Relaxed crystal structures

Ru3Sn (Pm-3n), relaxed in r2SCAN:
{"group": "Pm-3n", "cell": {"a": 5.013}, "sites": [["Ru", "6c", 0.25, 0, 0.5], ["Sn", "2a", 0, 0, 0]]}

Ru3Sn (Pm-3n), no spin, relaxed in r2SCAN:
{"group": "Pm-3n", "cell": {"a": 4.972}, "sites": [["Ru", "6c", 0.25, 0, 0.5], ["Sn", "2a", 0, 0, 0]]}

Rh3Sn (I4/mmm), no spin, relaxed in r2SCAN:
{"group": "I4/mmm", "cell": {"a": 3.991, "c": 7.588}, "sites": [["Sn", "2a", 0, 0, 0], ["Rh", "2b", 0, 0, 0.5], ["Rh", "4d", 0, 0.5, 0.25]]}

Ir3Sn (I4/mmm), relaxed in r2SCAN:
{"group": "I4/mmm", "cell": {"a": 3.982, "c": 15.581}, "sites": [["Sn", "4e", 0, 0, 0.1223], ["Ir", "4e", 0, 0, 0.3724], ["Ir", "4c", 0, 0.5, 0], ["Ir", "4d", 0, 0.5, 0.25]]}
